Relaxed structures from a DFT study of interstitial H in amorphous In-Ga-Zn oxide (In:Ga:Zn = 3:2:1)

They can include metastable forms and reference structures, such as a clean host or a free molecule. Learned potentials proposed many of the starting structures, and made any amorphous part.

A periodic cell (Ga24HIn36O102Zn12, charge +1), relaxed in HSE06:
175
Lattice="13.0718 0 0 0 13.0718 0 0 0 13.0718" pbc="T T T"
In 2.202 12.664 0.052
O 3.601 2.776 0.229
O 8.998 1.581 0.26
O 9.468 6.719 0.289
O 2.254 10.602 0.265
O 4.387 13.046 0.305
In 12.602 2.686 0.401
O 10.992 3.938 0.423
Ga 5.868 8.97 0.437
Ga 11.059 5.768 0.495
Zn 9.699 8.6 0.641
Zn 9.147 3.476 0.704
O 7.751 9.234 0.712
O 6.528 6.161 0.805
Ga 4.831 1.671 1.047
Ga 1.063 9.504 1.149
O 11.718 0.944 1.213
Ga 2.32 3.762 1.157
O 2.958 5.574 1.205
Ga 5.453 11.89 1.326
O 7.242 12.303 1.441
O 12.643 10.585 1.6
O 0.973 7.747 1.707
O 2.159 0.183 2.172
O 0.497 3.33 2.183
O 11.503 6.104 2.239
O 5.558 8.832 2.243
H 3.106 0.216 2.397
O 8.562 3.987 2.487
O 9.76 9.13 2.596
O 4.353 11.296 2.617
In 7.129 5.462 2.671
O 5.04 1.243 2.768
O 2.945 3.465 2.912
Ga 11.455 0.643 3.019
In 7.577 9.055 2.985
O 2.009 9.849 2.962
Ga 3.923 9.291 3.115
O 10.283 12.298 3.102
Zn 8.285 12.705 3.072
In 11.316 10.43 3.208
In 12.518 4.733 3.449
In 3.328 5.595 3.437
O 8.257 7.004 3.4
In 1.398 11.76 3.531
O 10.982 2.356 3.621
O 5.414 4.913 3.629
O 3.238 7.623 3.58
In 10.438 7.261 3.676
In 1.355 2.117 3.763
Ga 9.207 2.854 3.751
In 1.113 7.94 3.819
O 0.035 0.483 3.871
O 8.094 1.401 3.887
O 7.202 11.269 4.005
O 1.167 5.815 4.118
O 12.114 8.591 4.095
In 4.507 2.686 4.174
In 5.07 11.785 4.45
O 12.753 11.179 4.641
O 11.174 5.562 4.81
O 4.489 9.813 4.811
O 2.936 1.548 4.917
O 0.156 3.346 5.091
O 7.339 8.89 5.072
O 2.646 11.661 5.206
O 3.438 4.662 5.384
Zn 7.994 7.14 5.529
O 9.407 3.144 5.619
Ga 7.837 10.631 5.642
In 7.481 1.697 5.838
In 11.423 2.472 5.82
O 5.777 2.923 5.789
In 5.461 5.107 5.918
O 9.835 7.583 5.856
Zn 12.581 9.571 5.888
Zn 2.822 9.809 5.939
In 1.457 4.83 6.027
O 1.293 8.627 5.997
Ga 12.695 12.561 5.964
O 11.091 0.423 6.081
O 7.492 5.421 6.065
Zn 5.613 8.957 6.145
O 5.154 13.011 6.082
O 9.57 10.513 6.183
O 5.106 7.128 6.296
Ga 11.278 6.448 6.439
O 7.926 12.774 6.408
In 2.979 0.171 6.503
O 0.876 0.588 6.725
O 6.554 10.547 7.028
O 12.97 5.751 7.076
O 11.873 8.207 7.2
O 12.332 11.162 7.161
In 8.718 4.362 7.277
Ga 6.322 12.321 7.339
In 9.864 12.274 7.253
O 3.922 9.184 7.487
In 9.907 8.918 7.613
O 7.951 2.474 7.724
O 1.935 3.916 7.834
O 10.366 5.509 7.808
O 11.932 2.659 7.903
Ga 4.166 7.245 7.856
In 0.67 7.652 7.914
O 3.144 1.494 8.123
O 4.836 5.214 8.068
In 0.91 2.109 8.164
In 3.93 3.365 8.318
O 2.472 6.722 8.341
O 8.069 8.212 8.379
O 3.247 11.987 8.359
O 6.557 0.03 8.948
Ga 3.803 10.328 8.915
O 10.275 10.631 8.895
O 9.387 0.216 8.997
In 11.951 4.731 8.962
Ga 12.104 11.093 8.976
Ga 6.975 1.823 9.112
O 8.055 5.006 9.308
O 5.687 3.081 9.45
In 10.835 1.547 9.521
Zn 8.92 6.81 9.535
O 5.155 7.522 9.475
O 12.202 12.882 9.493
Ga 3.043 0.287 9.657
In 6.071 5.581 9.75
O 0.018 6.537 9.665
O 10.429 7.912 9.847
In 6.765 8.963 9.815
O 12.976 9.755 9.85
In 1.836 5.361 9.855
O 5.366 10.543 9.909
O 1.359 1.186 10.029
O 10.435 3.554 9.956
O 2.742 9.316 10.006
Zn 8.113 12.203 9.965
O 0.381 3.734 10.055
O 3.015 3.571 10.412
O 8.013 2.147 10.64
Ga 8.78 3.844 10.606
Zn 9.84 9.637 10.603
O 4.477 0.919 10.663
O 8.07 10.375 10.816
Zn 3.694 7.951 10.871
O 7.45 7.1 10.992
In 12.176 7.979 11.048
Ga 13.051 0.313 11.102
O 2.829 12.055 11.11
Ga 1.523 2.809 11.267
In 1.48 10.306 11.275
In 4.78 2.883 11.412
In 5.066 12.099 11.351
O 5.388 4.885 11.538
O 2.674 6.38 11.542
O 11.499 1.329 11.597
O 7.169 12.756 11.66
O 0.151 11.844 12.058
O 8.387 4.475 12.245
Ga 7.54 1.361 12.284
O 0.713 8.656 12.332
O 10.822 9.296 12.282
O 12.323 6.34 12.404
O 1.044 1.362 12.496
O 4.787 7.975 12.492
Ga 7.86 6.218 12.57
O 1.138 3.995 12.757
O 9.999 11.905 12.787
O 5.681 10.728 12.918
In 8.008 11.188 12.881
Ga 10.474 0.565 12.99
O 6.144 2.263 12.96
In 4.536 5.99 12.992
Zn 11.726 10.901 12.956
In 1.212 6.624 13.066

A periodic cell (Ga24HIn36O102Zn12, charge +1), relaxed in r2SCAN:
175
Lattice="13.0718 0 0 0 13.0718 0 0 0 13.0718" pbc="T T T"
In 2.187 12.686 0.15
O 3.58 2.814 0.18
O 4.422 0.068 0.283
O 8.992 1.578 0.297
In 12.568 2.681 0.344
O 9.427 6.73 0.327
O 2.292 10.578 0.282
O 10.96 3.937 0.419
Ga 5.801 9.022 0.427
Ga 11.021 5.77 0.497
Zn 9.685 8.608 0.642
Zn 9.119 3.477 0.711
O 7.697 9.218 0.727
O 6.481 6.209 0.815
Ga 4.816 1.771 1.068
Ga 2.279 3.743 1.134
Ga 1.097 9.445 1.123
O 11.724 0.925 1.233
O 2.935 5.557 1.212
Ga 5.535 12.047 1.29
O 7.322 12.312 1.453
O 12.697 10.565 1.641
O 0.986 7.692 1.697
O 0.522 3.258 2.126
O 2.148 0.1 2.216
O 11.501 6.061 2.243
O 5.462 9 2.242
O 8.565 4.014 2.486
H 3.558 12.416 2.472
O 9.739 9.136 2.58
O 4.297 11.719 2.614
O 5.289 1.41 2.745
In 7.106 5.463 2.663
O 2.977 3.383 2.865
Ga 11.423 0.667 3.037
In 7.553 9.082 2.977
O 2.07 9.767 2.962
O 10.264 12.303 3.115
Zn 8.289 12.729 3.105
Ga 3.854 9.086 3.178
In 11.294 10.416 3.216
In 12.464 4.598 3.43
In 3.284 5.478 3.423
O 8.219 7.024 3.4
In 1.342 11.7 3.455
In 1.439 1.944 3.627
O 10.992 2.431 3.577
O 5.409 4.884 3.647
In 10.411 7.215 3.667
O 3.203 7.486 3.715
Ga 9.203 2.89 3.761
In 1.049 7.854 3.821
O 8.127 1.408 3.919
O 13.031 0.464 3.962
O 7.139 11.309 4.008
O 1.123 5.728 4.081
O 12.084 8.549 4.095
In 4.544 2.665 4.212
In 5.034 11.784 4.539
O 12.751 11.129 4.643
O 11.149 5.497 4.82
O 4.48 9.801 4.761
O 2.972 1.509 4.925
O 0.197 3.256 5.044
O 7.33 8.922 5.067
O 2.644 11.642 5.173
O 3.442 4.581 5.392
Zn 7.965 7.168 5.538
O 9.405 3.156 5.624
Ga 7.83 10.679 5.643
In 11.442 2.49 5.816
O 9.825 7.567 5.836
In 7.504 1.692 5.875
O 5.76 2.913 5.912
In 5.464 5.123 5.901
Zn 12.551 9.575 5.895
Zn 2.784 9.814 5.923
Ga 12.674 12.605 5.891
O 11.048 0.447 6.026
In 1.429 4.764 5.995
O 7.503 5.428 6.043
O 1.268 8.625 5.981
Zn 5.611 8.981 6.148
O 9.572 10.5 6.149
O 5.143 13.033 6.155
O 5.116 7.153 6.263
Ga 11.274 6.435 6.426
O 7.929 12.74 6.422
In 2.933 0.147 6.517
O 0.845 0.574 6.76
O 6.533 10.545 7.032
O 12.963 5.741 7.065
O 12.232 11.222 7.142
O 11.865 8.214 7.193
In 8.727 4.374 7.281
In 9.912 12.255 7.254
O 3.913 9.202 7.45
Ga 6.324 12.32 7.387
In 9.891 8.911 7.602
O 8.025 2.455 7.758
O 1.959 3.938 7.835
O 10.35 5.56 7.836
Ga 4.17 7.254 7.828
O 11.911 2.684 7.907
In 0.672 7.66 7.908
O 4.828 5.242 8.045
O 3.122 1.492 8.122
In 0.903 2.128 8.186
In 3.991 3.335 8.2
O 2.481 6.743 8.316
O 8.051 8.184 8.355
O 3.208 11.98 8.373
Ga 3.799 10.324 8.903
O 10.258 10.622 8.906
O 6.577 0.028 8.992
O 9.393 0.212 8.998
In 11.946 4.755 8.979
Ga 12.095 11.111 8.976
Ga 7.004 1.825 9.128
O 8.06 5.012 9.31
O 5.72 3.105 9.411
In 10.819 1.569 9.538
Zn 8.939 6.799 9.521
O 5.139 7.542 9.46
O 12.185 12.886 9.53
Ga 3.028 0.292 9.669
In 6.069 5.595 9.728
O 0.041 6.537 9.67
In 1.876 5.331 9.791
O 10.426 7.922 9.846
In 6.763 8.962 9.811
O 12.976 9.778 9.853
O 5.361 10.554 9.902
O 1.355 1.175 10.041
O 10.445 3.585 9.999
O 0.381 3.702 10.029
O 2.72 9.315 9.982
Zn 8.146 12.201 9.982
O 3.028 3.56 10.379
O 4.5 0.937 10.61
Ga 8.779 3.868 10.63
Zn 9.85 9.641 10.615
O 8.043 2.151 10.658
O 8.075 10.372 10.823
Zn 3.664 7.949 10.851
O 7.45 7.118 10.985
In 12.186 7.99 11.041
Ga 13.056 0.319 11.128
O 2.829 12.087 11.154
Ga 1.543 2.825 11.264
In 1.501 10.33 11.293
In 5.066 12.13 11.342
In 4.792 2.894 11.376
O 5.417 4.899 11.531
O 2.689 6.361 11.519
O 11.498 1.349 11.631
O 7.19 12.761 11.676
O 0.162 11.861 12.111
Ga 7.538 1.375 12.301
O 8.362 4.497 12.268
O 0.734 8.638 12.327
O 10.825 9.304 12.303
O 12.268 6.341 12.385
O 1.043 1.407 12.501
O 4.746 8.002 12.482
Ga 7.821 6.244 12.578
O 1.116 4.067 12.722
O 10.025 11.889 12.793
O 6.148 2.313 12.941
O 5.671 10.793 12.947
In 8.033 11.171 12.879
Ga 10.467 0.556 13.017
In 4.498 5.989 12.966
In 1.182 6.54 13.038
Zn 11.753 10.897 12.997

A periodic cell (Ga24HIn36O102Zn12, charge +1), relaxed in HSE06:
175
Lattice="13.0718 0 0 0 13.0718 0 0 0 13.0718" pbc="T T T"
O 3.576 2.825 0.173
In 2.174 12.689 0.162
O 4.413 0.077 0.296
O 8.989 1.591 0.252
O 9.441 6.725 0.314
O 2.278 10.593 0.285
In 12.576 2.684 0.365
O 10.976 3.943 0.402
Ga 5.796 9.05 0.443
Ga 11.04 5.773 0.486
Zn 9.682 8.606 0.634
Zn 9.133 3.482 0.702
O 7.693 9.242 0.74
O 6.499 6.168 0.814
Ga 4.814 1.788 1.05
Ga 2.286 3.76 1.132
Ga 1.089 9.462 1.127
O 11.703 0.944 1.225
O 2.956 5.563 1.211
Ga 5.544 12.076 1.299
O 7.33 12.315 1.455
O 12.672 10.541 1.617
O 1 7.71 1.701
O 0.514 3.263 2.139
O 2.135 0.087 2.221
O 11.51 6.057 2.233
O 5.463 8.997 2.253
O 8.563 3.996 2.489
H 3.594 12.44 2.501
O 9.749 9.121 2.587
O 4.334 11.764 2.648
O 5.301 1.464 2.719
In 7.11 5.443 2.665
O 2.966 3.392 2.863
Ga 11.436 0.649 3.029
In 7.564 9.051 2.971
O 2.081 9.778 2.962
O 10.288 12.28 3.117
Zn 8.309 12.711 3.111
Ga 3.85 9.072 3.18
In 11.315 10.404 3.202
In 12.477 4.616 3.433
In 3.294 5.475 3.428
O 8.232 7.003 3.386
In 1.381 11.704 3.493
In 1.426 1.942 3.619
O 10.987 2.394 3.592
O 5.41 4.925 3.652
In 10.428 7.219 3.653
O 3.191 7.477 3.696
Ga 9.212 2.875 3.76
In 1.055 7.844 3.815
O 8.149 1.393 3.923
O 13.036 0.462 3.961
O 7.158 11.284 4.011
O 1.128 5.724 4.084
O 12.097 8.547 4.084
In 4.527 2.657 4.199
O 12.766 11.126 4.628
In 5.072 11.731 4.566
O 11.154 5.523 4.794
O 4.468 9.779 4.764
O 2.957 1.509 4.907
O 0.175 3.25 5.034
O 7.321 8.894 5.053
O 2.648 11.629 5.208
O 3.437 4.573 5.385
Zn 7.988 7.143 5.515
O 9.422 3.153 5.626
Ga 7.828 10.635 5.638
In 11.441 2.452 5.811
O 5.794 2.92 5.826
O 9.83 7.572 5.841
In 7.506 1.702 5.856
In 5.454 5.106 5.908
Zn 12.575 9.559 5.89
Ga 12.686 12.572 5.908
In 1.427 4.719 5.976
O 1.279 8.589 5.97
Zn 2.785 9.8 5.951
O 11.069 0.415 6.073
O 7.484 5.432 6.078
Zn 5.6 8.946 6.144
O 5.137 13.028 6.13
O 9.552 10.499 6.186
O 5.086 7.129 6.285
Ga 11.266 6.424 6.413
O 7.925 12.764 6.42
In 2.951 0.157 6.509
O 0.863 0.557 6.748
O 12.965 5.714 7.032
O 6.493 10.568 6.971
O 12.311 11.176 7.142
O 11.872 8.189 7.186
In 8.721 4.369 7.277
In 9.875 12.259 7.261
Ga 6.325 12.337 7.362
O 3.908 9.193 7.48
In 9.912 8.905 7.616
O 7.981 2.475 7.739
O 1.916 3.911 7.825
O 10.365 5.516 7.806
O 11.93 2.657 7.901
Ga 4.164 7.243 7.856
In 0.671 7.585 7.852
O 3.128 1.496 8.119
O 4.819 5.227 8.055
In 0.902 2.093 8.168
In 3.921 3.366 8.281
O 2.478 6.737 8.367
O 8.058 8.236 8.386
O 3.228 11.989 8.383
Ga 3.806 10.333 8.92
O 10.281 10.633 8.884
O 6.571 0.041 8.965
O 9.397 0.208 9.006
In 11.947 4.726 8.953
Ga 12.112 11.116 8.967
Ga 6.971 1.84 9.111
O 8.054 5.027 9.31
O 5.686 3.107 9.418
In 10.831 1.552 9.528
Zn 8.913 6.831 9.546
O 5.15 7.532 9.476
O 12.206 12.894 9.514
O 0.011 6.539 9.642
Ga 3.03 0.299 9.671
In 6.063 5.584 9.729
In 1.832 5.364 9.85
O 10.43 7.932 9.834
In 6.761 8.965 9.844
O 12.959 9.815 9.909
O 5.369 10.558 9.92
O 1.355 1.198 10.039
O 10.431 3.56 9.956
O 2.744 9.348 10.028
Zn 8.114 12.223 9.987
O 0.371 3.744 10.054
O 3.007 3.584 10.389
O 4.495 0.94 10.619
O 8.013 2.162 10.633
Ga 8.778 3.861 10.607
Zn 9.855 9.66 10.598
O 8.076 10.385 10.834
Zn 3.674 7.957 10.87
O 7.449 7.124 11.002
In 12.188 8.004 11.029
Ga 13.058 0.325 11.124
O 2.82 12.106 11.167
Ga 1.521 2.835 11.266
In 1.494 10.344 11.307
In 4.776 2.902 11.379
In 5.042 12.134 11.36
O 5.383 4.91 11.521
O 2.672 6.383 11.543
O 11.493 1.338 11.61
O 7.167 12.769 11.682
O 0.163 11.879 12.117
O 8.381 4.495 12.245
Ga 7.527 1.389 12.277
O 0.728 8.652 12.333
O 10.815 9.306 12.29
O 12.286 6.367 12.386
O 1.031 1.415 12.498
O 4.766 8.002 12.504
Ga 7.834 6.232 12.58
O 1.112 4.062 12.738
O 10.014 11.901 12.796
O 6.137 2.319 12.917
In 8.028 11.189 12.879
Ga 10.463 0.566 12.999
In 4.516 5.998 12.98
O 5.661 10.812 12.964
Zn 11.744 10.898 12.973
In 1.184 6.579 13.051

A periodic cell (Ga24HIn36O102Zn12, charge +1), relaxed in r2SCAN:
175
Lattice="13.0718 0 0 0 13.0718 0 0 0 13.0718" pbc="T T T"
In 2.164 12.693 0.226
O 8.991 1.562 0.337
O 3.571 2.728 0.259
In 12.569 2.69 0.339
O 9.458 6.733 0.333
O 2.254 10.595 0.321
O 10.958 3.938 0.409
O 4.38 13.024 0.372
Ga 11.04 5.768 0.513
Ga 5.891 8.924 0.467
Zn 9.126 3.467 0.735
Zn 9.726 8.614 0.664
O 7.771 9.211 0.733
O 6.523 6.221 0.819
Ga 4.787 1.633 1.135
Ga 1.07 9.435 1.146
O 11.722 0.941 1.245
Ga 2.299 3.747 1.157
O 2.966 5.545 1.238
Ga 5.434 11.851 1.373
O 7.224 12.295 1.485
O 12.652 10.529 1.608
O 0.977 7.675 1.714
O 0.49 3.345 2.111
O 1.902 0.264 2.226
O 11.504 6.081 2.258
O 5.582 8.786 2.277
O 8.547 4.007 2.501
O 9.778 9.135 2.612
In 7.134 5.502 2.675
O 4.342 11.243 2.664
O 5.107 1.294 2.869
O 2.925 3.415 2.93
Ga 11.402 0.674 3.045
In 7.6 9.071 3.022
O 2.034 9.77 2.974
Ga 3.946 9.244 3.141
O 10.257 12.305 3.126
Zn 8.275 12.717 3.091
In 11.334 10.436 3.236
In 3.303 5.571 3.441
O 8.272 7.014 3.442
In 1.47 11.72 3.442
In 12.512 4.68 3.457
In 1.324 1.992 3.564
O 10.978 2.44 3.59
O 5.425 4.894 3.642
O 3.26 7.587 3.647
In 10.453 7.246 3.701
Ga 9.194 2.89 3.777
In 1.113 7.918 3.839
O 8.105 1.409 3.913
H 3.401 0.771 4.042
O 7.227 11.255 4.036
O 12.95 0.555 4.071
O 1.175 5.788 4.134
O 12.126 8.573 4.129
In 4.604 2.833 4.167
In 5.105 11.723 4.497
O 12.831 11.165 4.607
O 3.038 1.338 4.75
O 4.533 9.747 4.847
O 11.188 5.513 4.85
O 0.244 3.287 5.046
O 7.374 8.889 5.125
O 2.698 11.627 5.186
O 3.477 4.554 5.384
O 9.415 3.134 5.648
Zn 8.012 7.137 5.576
Ga 7.883 10.637 5.686
In 11.473 2.473 5.795
In 7.526 1.687 5.889
O 5.777 2.903 5.891
O 9.861 7.569 5.866
Zn 12.614 9.599 5.9
Zn 2.854 9.762 5.931
Ga 12.71 12.619 5.877
In 1.466 4.8 6.033
In 5.487 5.111 5.979
O 1.314 8.624 6.022
O 11.08 0.442 6.123
O 7.525 5.405 6.078
O 5.145 12.957 6.148
Zn 5.669 8.945 6.209
O 9.628 10.501 6.184
O 5.11 7.126 6.306
O 7.947 12.742 6.436
Ga 11.315 6.448 6.457
In 2.981 0.037 6.603
O 0.927 0.596 6.717
O 12.992 5.74 7.108
O 6.606 10.52 7.098
O 12.357 11.211 7.131
O 11.905 8.22 7.205
In 8.76 4.354 7.316
In 9.912 12.256 7.3
Ga 6.352 12.3 7.392
O 3.952 9.184 7.507
In 9.932 8.903 7.634
O 8.008 2.453 7.784
O 1.989 3.905 7.843
O 11.943 2.684 7.898
O 10.371 5.564 7.857
Ga 4.184 7.245 7.88
In 0.696 7.697 7.964
O 3.18 1.456 8.129
O 4.847 5.215 8.1
In 0.921 2.106 8.182
In 3.996 3.32 8.316
O 2.489 6.715 8.328
O 8.072 8.175 8.365
O 3.193 11.947 8.439
O 10.319 10.636 8.907
O 6.564 0.023 8.997
O 9.378 0.211 9.041
In 11.969 4.745 8.982
Ga 3.814 10.297 8.955
Ga 12.159 11.105 8.956
Ga 7.014 1.809 9.168
O 8.079 4.994 9.339
In 10.838 1.553 9.528
O 5.733 3.083 9.49
Zn 8.956 6.791 9.529
O 5.16 7.522 9.502
O 12.222 12.894 9.502
Ga 3.045 0.28 9.721
O 0.054 6.537 9.698
In 1.882 5.336 9.832
In 6.093 5.577 9.786
O 10.439 7.935 9.838
In 6.785 8.963 9.818
O 13.021 9.752 9.829
O 5.369 10.544 9.946
O 1.377 1.177 10.043
O 10.449 3.563 9.983
O 0.401 3.706 10.042
O 2.73 9.293 10.027
Zn 8.115 12.202 10.012
O 3.052 3.549 10.419
Zn 9.867 9.662 10.617
O 4.504 0.914 10.685
O 8.033 2.134 10.713
Ga 8.795 3.839 10.655
O 8.089 10.375 10.829
Zn 3.693 7.946 10.898
O 7.469 7.103 10.997
Ga 13.061 0.315 11.128
In 12.191 7.985 11.057
O 2.82 12.082 11.199
Ga 1.549 2.814 11.275
In 1.502 10.33 11.322
In 5.044 12.086 11.42
In 4.803 2.865 11.463
O 2.709 6.351 11.547
O 11.49 1.332 11.628
O 5.431 4.864 11.585
O 7.162 12.746 11.704
O 0.136 11.849 12.094
O 8.372 4.48 12.286
O 0.744 8.629 12.339
O 10.839 9.294 12.292
Ga 7.527 1.345 12.359
O 12.286 6.327 12.396
O 1.024 1.403 12.496
O 4.775 7.978 12.51
Ga 7.864 6.238 12.587
O 1.152 4.06 12.729
O 10 11.889 12.814
In 8.002 11.172 12.916
Ga 10.47 0.55 13.027
O 6.128 2.241 13.047
In 4.526 5.984 13.003
O 5.686 10.696 12.962
Zn 11.73 10.899 12.989
In 1.197 6.544 13.053

A periodic cell (Ga24HIn36O102Zn12, charge +1), relaxed in HSE06:
175
Lattice="13.0718 0 0 0 13.0718 0 0 0 13.0718" pbc="T T T"
O 3.561 2.738 0.249
In 2.136 12.692 0.232
O 8.985 1.577 0.299
O 9.469 6.732 0.323
O 2.239 10.606 0.325
In 12.573 2.696 0.363
O 10.974 3.949 0.393
O 4.358 13.029 0.39
Ga 11.057 5.777 0.497
Ga 5.887 8.959 0.478
Zn 9.721 8.618 0.647
Zn 9.142 3.473 0.729
O 7.766 9.237 0.74
O 6.541 6.178 0.823
Ga 4.778 1.648 1.116
Ga 1.06 9.44 1.14
O 11.7 0.96 1.242
Ga 2.305 3.762 1.157
O 2.998 5.544 1.242
Ga 5.428 11.875 1.392
O 7.221 12.291 1.499
O 12.627 10.495 1.586
O 0.993 7.682 1.71
O 0.484 3.339 2.126
O 1.857 0.232 2.232
O 11.519 6.077 2.243
O 5.589 8.798 2.283
O 8.547 3.987 2.506
O 9.784 9.121 2.617
In 7.14 5.477 2.677
O 4.365 11.255 2.699
O 5.101 1.336 2.845
O 2.909 3.417 2.93
Ga 11.409 0.659 3.041
In 7.611 9.041 3.014
O 2.047 9.766 2.971
Ga 3.949 9.235 3.148
O 10.275 12.286 3.128
Zn 8.285 12.704 3.106
In 11.35 10.426 3.221
In 3.314 5.569 3.441
O 8.284 6.991 3.426
In 12.526 4.694 3.452
In 1.511 11.701 3.473
In 1.317 1.976 3.559
O 10.964 2.407 3.603
O 5.428 4.904 3.641
O 3.261 7.576 3.628
In 10.472 7.251 3.681
Ga 9.197 2.876 3.785
In 1.126 7.905 3.824
O 8.112 1.401 3.926
H 3.422 0.779 4.032
O 7.244 11.232 4.048
O 12.932 0.574 4.096
O 1.184 5.78 4.129
O 12.142 8.573 4.113
In 4.596 2.845 4.15
In 5.14 11.675 4.528
O 12.842 11.167 4.585
O 3.036 1.331 4.733
O 11.196 5.544 4.816
O 4.521 9.727 4.856
O 0.225 3.28 5.029
O 7.366 8.857 5.108
O 2.687 11.607 5.226
O 3.479 4.556 5.372
Zn 8.039 7.108 5.548
O 9.435 3.125 5.656
Ga 7.883 10.584 5.681
In 11.48 2.423 5.787
O 5.791 2.911 5.838
In 7.518 1.704 5.881
O 9.867 7.576 5.87
Zn 12.644 9.581 5.89
Ga 12.729 12.588 5.89
In 1.467 4.746 6.003
In 5.481 5.097 5.992
O 1.328 8.578 6
Zn 2.854 9.748 5.963
O 7.514 5.4 6.1
O 5.137 12.946 6.132
O 11.104 0.404 6.178
Zn 5.66 8.914 6.205
O 9.611 10.502 6.216
O 5.096 7.104 6.334
Ga 11.306 6.437 6.439
O 7.939 12.777 6.439
In 2.996 0.036 6.607
O 0.948 0.585 6.706
O 6.579 10.537 7.047
O 12.997 5.708 7.065
O 12.47 11.167 7.133
O 11.917 8.195 7.194
In 8.759 4.35 7.314
In 9.862 12.266 7.307
Ga 6.355 12.313 7.372
O 3.946 9.172 7.538
In 9.956 8.898 7.647
O 7.966 2.476 7.772
O 1.961 3.866 7.813
O 10.39 5.523 7.824
O 11.963 2.66 7.891
Ga 4.185 7.236 7.909
In 0.702 7.596 7.882
O 3.19 1.455 8.132
O 4.846 5.199 8.109
In 0.925 2.073 8.166
In 3.941 3.341 8.363
O 2.496 6.701 8.376
O 8.079 8.23 8.397
O 3.212 11.954 8.45
O 10.344 10.653 8.875
Ga 12.178 11.121 8.941
O 6.558 0.035 8.975
In 11.973 4.718 8.953
Ga 3.819 10.303 8.975
O 9.379 0.211 9.053
Ga 6.981 1.823 9.155
O 8.076 5.013 9.338
In 10.847 1.539 9.518
O 5.697 3.082 9.494
O 5.173 7.513 9.52
O 12.24 12.909 9.492
Zn 8.931 6.828 9.556
Ga 3.046 0.288 9.726
O 0.032 6.545 9.661
In 6.088 5.566 9.789
O 10.443 7.953 9.819
O 10.436 3.543 9.94
In 1.848 5.373 9.893
In 6.785 8.968 9.853
O 12.988 9.817 9.914
O 1.377 1.202 10.043
O 5.375 10.546 9.967
Zn 8.084 12.224 10.023
O 0.398 3.755 10.062
O 2.749 9.325 10.075
O 3.03 3.576 10.43
Ga 8.796 3.836 10.633
Zn 9.875 9.691 10.596
O 4.498 0.916 10.699
O 8.002 2.149 10.693
O 8.092 10.39 10.84
Zn 3.702 7.959 10.921
O 7.47 7.108 11.015
In 12.198 8.008 11.035
Ga 13.06 0.33 11.127
O 2.809 12.101 11.21
Ga 1.528 2.835 11.28
In 1.492 10.347 11.337
In 5.021 12.092 11.44
In 4.783 2.874 11.462
O 11.479 1.324 11.61
O 5.402 4.873 11.577
O 2.696 6.375 11.573
O 7.141 12.757 11.715
O 0.146 11.886 12.12
Ga 7.514 1.365 12.338
O 8.394 4.482 12.266
O 0.741 8.639 12.342
O 10.831 9.301 12.274
O 12.296 6.357 12.384
O 1.007 1.426 12.493
O 4.804 7.975 12.527
Ga 7.875 6.227 12.591
O 1.145 4.071 12.749
O 9.988 11.902 12.823
In 7.996 11.196 12.923
Ga 10.463 0.562 13.013
O 6.11 2.247 13.025
In 4.547 5.992 13.018
O 5.672 10.72 12.979
Zn 11.724 10.904 12.967
In 1.191 6.572 13.057
